Relaxed structures from a DFT study of Al on Si's site next to Zn on Si's site in Si (Fd-3m)

They can include metastable forms, forms that only their symmetry keeps from distorting, and reference structures, such as a clean host or a free molecule. Many lattices were held, and may come from another functional. Learned potentials proposed many of the starting structures, and made any amorphous part.

A supercell with the defect (1 Al, 214 Si and 1 Zn atoms, charge -1), relaxed in r2SCAN:
216
Lattice="16.3327 0 0 0 0 16.3327 0 -16.3327 0" pbc="T T T"
Si 0.683 -15.653 0.681
Si 11.576 -15.656 0.669
Si 6.137 -15.648 0.685
Si 3.407 -12.923 0.684
Si 8.851 -12.93 0.676
Si 14.294 -12.938 0.669
Si 0.683 -10.209 0.68
Si 6.125 -10.205 0.684
Si 11.569 -10.213 0.676
Si 3.4 -7.48 0.692
Si 8.844 -7.486 0.683
Si 14.287 -7.498 0.683
Si 0.679 -4.764 0.686
Si 6.119 -4.761 0.691
Si 11.563 -4.768 0.683
Si 3.403 -2.041 0.686
Si 8.847 -2.041 0.68
Si 14.291 -2.044 0.68
Si 4.77 -14.287 2.039
Si 10.214 -14.293 2.031
Si 15.654 -14.29 2.039
Si 2.045 -11.556 2.039
Si 7.488 -11.568 2.039
Si 12.933 -11.574 2.031
Si 4.763 -8.841 2.047
Si 10.208 -8.849 2.039
Si 15.652 -8.848 2.04
Si 7.481 -6.124 2.047
Si 12.927 -6.131 2.039
Si 10.195 -3.406 2.036
Si 15.651 -3.402 2.045
Si 2.042 -0.679 2.046
Si 7.489 -0.681 2.038
Si 12.93 -0.681 2.038
Si 2.04 -6.116 2.054
Si 4.757 -3.4 2.054
Si 14.293 -15.654 3.403
Si 3.406 -15.645 3.399
Si 8.842 -15.648 3.391
Si 0.682 -12.913 3.386
Si 6.124 -12.923 3.403
Si 11.569 -12.931 3.394
Si 3.4 -10.196 3.409
Si 8.844 -10.205 3.402
Si 14.288 -10.205 3.392
Si 0.674 -7.482 3.407
Si 6.116 -7.478 3.411
Si 11.563 -7.486 3.403
Si 8.836 -4.761 3.408
Si 14.283 -4.767 3.398
Si 3.387 -4.747 3.426
Si 0.675 -2.037 3.41
Si 6.125 -2.034 3.402
Si 11.55 -2.042 3.384
Si 2.042 -14.267 4.739
Si 15.653 -11.553 4.747
Si 12.903 -3.403 4.736
Si 10.191 -0.681 4.746
Si 7.488 -14.287 4.758
Si 12.928 -14.288 4.757
Si 4.763 -11.56 4.764
Si 10.209 -11.568 4.757
Si 2.039 -8.833 4.773
Si 7.481 -8.841 4.764
Si 12.928 -8.848 4.758
Si 4.753 -6.113 4.774
Si 10.199 -6.124 4.764
Si 15.647 -6.117 4.769
Si 2.026 -3.382 4.797
Si 7.473 -3.4 4.77
Si 4.766 -0.676 4.761
Si 15.65 -0.677 4.772
Si 0.696 -15.62 6.095
Si 6.128 -15.645 6.121
Si 11.542 -15.65 6.1
Si 3.406 -12.926 6.122
Si 8.843 -12.923 6.12
Si 14.291 -12.907 6.102
Si 0.679 -10.203 6.125
Si 6.118 -10.196 6.128
Si 11.563 -10.205 6.121
Si 3.385 -7.46 6.142
Si 8.836 -7.48 6.127
Si 14.284 -7.488 6.123
Si 11.563 -4.767 6.121
Si 6.101 -4.747 6.141
Si 14.251 -2.053 6.091
Si 3.386 -1.994 6.141
Si 8.841 -2.041 6.124
Si 0.636 -4.732 6.153
Si 15.655 -14.262 7.442
Si 12.896 -0.68 7.439
Si 4.788 -14.267 7.485
Si 10.201 -14.288 7.478
Si 2.043 -11.566 7.484
Si 7.489 -11.556 7.482
Si 12.929 -11.564 7.478
Si 10.196 -8.85 7.482
Si 4.755 -8.833 7.488
Si 15.652 -8.842 7.486
Si 2.022 -6.087 7.506
Si 7.473 -6.116 7.487
Si 12.905 -6.148 7.486
Si 4.731 -3.382 7.502
Si 10.205 -3.404 7.484
Si 15.549 -3.381 7.501
Si 7.481 -0.679 7.486
Si 2.039 -0.591 7.489
Si 14.286 -15.651 8.737
Zn 0.874 -2.227 8.654
Si 8.847 -15.653 8.845
Si 3.432 -15.62 8.831
Si 0.685 -12.935 8.843
Si 6.141 -12.913 8.845
Si 11.573 -12.935 8.839
Si 3.402 -10.203 8.848
Si 8.847 -10.209 8.845
Si 14.292 -10.209 8.845
Si 11.552 -7.502 8.846
Si 8.842 -4.764 8.848
Si 14.255 -4.791 8.835
Si 11.572 -2.046 8.843
Si 0.675 -7.478 8.853
Si 6.12 -7.482 8.853
Si 3.374 -4.732 8.891
Si 6.117 -2.037 8.852
Si 2.086 -14.262 10.205
Si 7.489 -14.29 10.206
Si 12.951 -14.314 10.175
Si 4.78 -11.553 10.207
Si 10.213 -11.573 10.202
Si 15.659 -11.572 10.201
Si 2.041 -8.842 10.208
Si 7.487 -8.848 10.208
Si 12.931 -8.848 10.206
Si 4.758 -6.117 10.212
Si 10.192 -6.141 10.207
Si 15.65 -6.113 10.21
Si 7.482 -3.402 10.209
Si 12.898 -3.445 10.209
Si 4.755 -0.677 10.21
Si 10.21 -0.686 10.201
Si 2.027 -3.381 10.311
Al 15.61 -0.653 10.25
Si 0.79 -15.651 11.573
Si 6.125 -15.654 11.568
Si 11.593 -15.671 11.553
Si 14.31 -12.957 11.55
Si 3.426 -12.907 11.569
Si 8.858 -12.938 11.566
Si 0.683 -10.209 11.568
Si 6.136 -10.205 11.572
Si 11.578 -10.219 11.566
Si 3.405 -7.488 11.576
Si 8.844 -7.498 11.573
Si 14.293 -7.484 11.567
Si 0.693 -4.791 11.605
Si 6.129 -4.767 11.577
Si 11.544 -4.787 11.571
Si 3.437 -2.053 11.609
Si 14.274 -2.147 11.586
Si 8.847 -2.044 11.569
Si 4.77 -14.288 12.932
Si 10.227 -14.304 12.917
Si 15.685 -14.314 12.909
Si 2.049 -11.564 12.931
Si 7.497 -11.574 12.927
Si 12.945 -11.59 12.915
Si 10.215 -8.858 12.927
Si 4.77 -8.848 12.932
Si 15.654 -8.848 12.929
Si 7.489 -6.131 12.933
Si 12.928 -6.13 12.932
Si 10.203 -3.41 12.933
Si 7.489 -0.681 12.93
Si 12.943 -0.715 12.917
Si 2.041 -6.148 12.955
Si 4.791 -3.403 12.957
Si 15.651 -3.445 12.962
Si 2.088 -0.68 12.964
Si 8.858 -15.656 14.284
Si 14.307 -15.671 14.267
Si 3.428 -15.65 14.318
Si 0.688 -12.936 14.287
Si 6.133 -12.931 14.291
Si 11.578 -12.939 14.282
Si 3.406 -10.205 14.297
Si 8.851 -10.213 14.291
Si 14.295 -10.22 14.282
Si 0.682 -7.502 14.308
Si 6.124 -7.486 14.297
Si 11.57 -7.494 14.29
Si 3.406 -4.767 14.297
Si 8.844 -4.768 14.297
Si 14.289 -4.787 14.316
Si 0.685 -2.046 14.288
Si 6.143 -2.042 14.31
Si 11.568 -2.048 14.292
Si 7.496 -14.293 15.647
Si 12.943 -14.304 15.633
Si 10.215 -11.576 15.645
Si 15.658 -11.573 15.647
Si 12.933 -8.857 15.645
Si 10.21 -0.687 15.65
Si 15.659 -0.686 15.65
Si 2.05 -14.288 15.658
Si 4.77 -11.568 15.651
Si 2.045 -8.85 15.664
Si 7.489 -8.849 15.652
Si 4.764 -6.124 15.661
Si 10.209 -6.131 15.651
Si 15.653 -6.141 15.668
Si 2.044 -3.404 15.655
Si 7.491 -3.406 15.665
Si 12.927 -3.41 15.657
Si 4.781 -0.681 15.669

A supercell with the defect (215 Si and 1 Zn atoms, charge -2), relaxed in r2SCAN:
216
Lattice="16.3327 0 0 0 0 16.3327 0 -16.3327 0" pbc="T T T"
Si 0.679 -15.654 0.677
Si 6.13 -15.652 0.687
Si 11.57 -15.652 0.678
Si 3.4 -12.932 0.681
Si 8.848 -12.931 0.679
Si 14.29 -12.932 0.679
Si 0.68 -10.203 0.687
Si 6.124 -10.209 0.68
Si 11.57 -10.209 0.679
Si 3.402 -7.485 0.679
Si 8.848 -7.485 0.679
Si 14.292 -7.49 0.685
Si 0.681 -4.762 0.678
Si 6.124 -4.763 0.679
Si 11.572 -4.761 0.678
Si 3.401 -2.042 0.679
Si 8.843 -2.041 0.685
Si 14.293 -2.039 0.675
Si 4.761 -14.292 2.044
Si 10.21 -14.291 2.04
Si 15.652 -14.293 2.042
Si 2.041 -11.571 2.044
Si 7.485 -11.57 2.042
Si 12.93 -11.57 2.041
Si 4.763 -8.847 2.042
Si 10.209 -8.846 2.041
Si 15.651 -8.846 2.041
Si 2.041 -6.123 2.04
Si 7.486 -6.123 2.041
Si 12.931 -6.122 2.041
Si 4.763 -3.402 2.041
Si 10.21 -3.402 2.041
Si 15.653 -3.4 2.041
Si 2.04 -0.681 2.042
Si 7.486 -0.681 2.041
Si 12.933 -0.68 2.041
Si 3.4 -15.653 3.407
Si 8.841 -15.652 3.398
Si 14.292 -15.654 3.408
Si 0.68 -12.933 3.407
Si 6.122 -12.931 3.405
Si 11.57 -12.932 3.404
Si 3.401 -10.211 3.405
Si 8.847 -10.209 3.404
Si 14.292 -10.203 3.398
Si 0.68 -7.492 3.398
Si 6.124 -7.486 3.404
Si 11.57 -7.484 3.404
Si 3.401 -4.762 3.404
Si 8.849 -4.763 3.404
Si 14.291 -4.762 3.405
Si 0.678 -2.041 3.408
Si 6.129 -2.041 3.398
Si 11.571 -2.042 3.405
Si 2.031 -14.301 4.775
Si 7.484 -14.292 4.766
Si 12.929 -14.29 4.768
Si 4.759 -11.573 4.768
Si 10.209 -11.57 4.765
Si 15.648 -11.561 4.755
Si 2.041 -8.849 4.766
Si 7.485 -8.847 4.765
Si 12.931 -8.846 4.765
Si 4.763 -6.124 4.765
Si 10.211 -6.121 4.766
Si 15.655 -6.134 4.754
Si 2.042 -3.403 4.768
Si 7.487 -3.402 4.765
Si 12.939 -3.394 4.772
Si 4.772 -0.685 4.755
Si 10.199 -0.678 4.754
Si 15.652 -0.681 4.776
Si 0.675 -15.658 6.15
Si 6.12 -15.653 6.128
Si 11.558 -15.662 6.115
Si 3.396 -12.936 6.131
Si 8.846 -12.932 6.127
Si 14.3 -12.922 6.117
Si 0.68 -10.212 6.128
Si 6.122 -10.211 6.126
Si 11.57 -10.209 6.127
Si 3.4 -7.486 6.127
Si 8.848 -7.485 6.125
Si 14.29 -7.484 6.127
Si 0.671 -4.775 6.115
Si 6.124 -4.762 6.127
Si 11.573 -4.76 6.129
Si 3.411 -2.032 6.117
Si 8.849 -2.042 6.127
Si 14.294 -2.039 6.147
Si 4.752 -14.301 7.496
Si 10.211 -14.29 7.485
Si 15.616 -14.296 7.491
Si 2.031 -11.58 7.496
Si 7.484 -11.571 7.487
Si 12.929 -11.573 7.485
Si 4.761 -8.849 7.487
Si 10.209 -8.846 7.486
Si 15.652 -8.847 7.488
Si 2.042 -6.121 7.485
Si 7.487 -6.123 7.486
Si 12.939 -6.115 7.494
Si 4.76 -3.403 7.485
Si 10.217 -3.394 7.494
Si 15.686 -3.401 7.487
Si 2.036 -0.716 7.491
Si 7.485 -0.681 7.488
Si 12.932 -0.646 7.487
Si 8.851 -15.654 8.849
Si 6.12 -12.933 8.848
Si 3.399 -10.212 8.848
Si 8.841 -10.203 8.847
Si 14.292 -10.213 8.849
Si 0.679 -7.482 8.849
Si 6.13 -7.492 8.847
Si 11.57 -7.483 8.847
Si 8.849 -4.762 8.847
Si 14.295 -4.742 8.849
Si 6.119 -2.041 8.849
Si 11.591 -2.038 8.849
Si 3.378 -15.658 8.853
Si 14.296 -15.663 8.858
Si 0.675 -12.955 8.853
Si 11.558 -12.92 8.857
Si 3.412 -4.775 8.857
Si 0.669 -2.036 8.858
Si 2.037 -14.296 10.244
Si 7.485 -14.293 10.208
Si 12.932 -14.292 10.174
Si 4.772 -11.561 10.212
Si 10.199 -11.559 10.205
Si 15.652 -11.581 10.208
Si 2.039 -8.847 10.208
Si 7.486 -8.846 10.209
Si 12.933 -8.846 10.207
Si 4.774 -6.134 10.205
Si 10.2 -6.132 10.211
Si 15.653 -6.112 10.207
Si 2.041 -3.401 10.174
Si 7.487 -3.4 10.207
Si 12.935 -3.397 10.239
Si 4.752 -0.681 10.208
Si 10.221 -0.679 10.207
Zn 15.656 -0.677 10.205
Si 0.67 -15.663 11.564
Si 6.119 -15.654 11.568
Si 11.591 -15.654 11.565
Si 14.294 -12.952 11.566
Si 3.411 -12.922 11.56
Si 8.849 -12.932 11.57
Si 0.678 -10.213 11.568
Si 6.129 -10.203 11.569
Si 11.571 -10.21 11.57
Si 3.401 -7.484 11.57
Si 8.843 -7.49 11.568
Si 14.293 -7.48 11.567
Si 6.123 -4.762 11.57
Si 11.562 -4.771 11.557
Si 0.678 -4.742 11.565
Si 3.38 -2.039 11.566
Si 8.852 -2.039 11.567
Si 14.304 -2.029 11.557
Si 4.76 -14.29 12.931
Si 10.217 -14.299 12.921
Si 15.686 -14.292 12.928
Si 2.042 -11.573 12.931
Si 7.487 -11.57 12.93
Si 12.939 -11.578 12.921
Si 4.763 -8.846 12.93
Si 10.21 -8.846 12.929
Si 15.653 -8.846 12.928
Si 2.034 -6.115 12.921
Si 7.486 -6.122 12.929
Si 12.931 -6.118 12.929
Si 4.755 -3.394 12.921
Si 10.214 -3.401 12.929
Si 15.622 -3.397 12.925
Si 7.487 -0.68 12.928
Si 12.935 -0.711 12.925
Si 2.041 -0.646 12.929
Si 3.412 -15.662 14.302
Si 8.849 -15.652 14.29
Si 14.295 -15.655 14.27
Si 0.671 -12.92 14.302
Si 6.124 -12.932 14.29
Si 11.573 -12.934 14.287
Si 3.401 -10.209 14.29
Si 8.849 -10.209 14.29
Si 14.291 -10.21 14.29
Si 0.681 -7.483 14.29
Si 6.124 -7.484 14.29
Si 11.572 -7.483 14.288
Si 3.399 -4.76 14.287
Si 8.849 -4.761 14.288
Si 14.303 -4.771 14.298
Si 0.678 -2.038 14.27
Si 6.123 -2.042 14.289
Si 11.562 -2.03 14.298
Si 2.043 -14.29 15.649
Si 12.939 -14.299 15.643
Si 10.211 -11.571 15.649
Si 12.931 -8.846 15.65
Si 4.761 -6.121 15.649
Si 10.21 -6.122 15.65
Si 2.034 -3.394 15.643
Si 7.486 -3.402 15.65
Si 12.931 -3.401 15.646
Si 15.653 -0.679 15.64
Si 7.487 -14.291 15.651
Si 4.763 -11.57 15.651
Si 15.655 -11.559 15.661
Si 2.041 -8.846 15.651
Si 7.486 -8.846 15.651
Si 15.649 -6.132 15.66
Si 4.774 -0.678 15.661
Si 10.2 -0.684 15.66
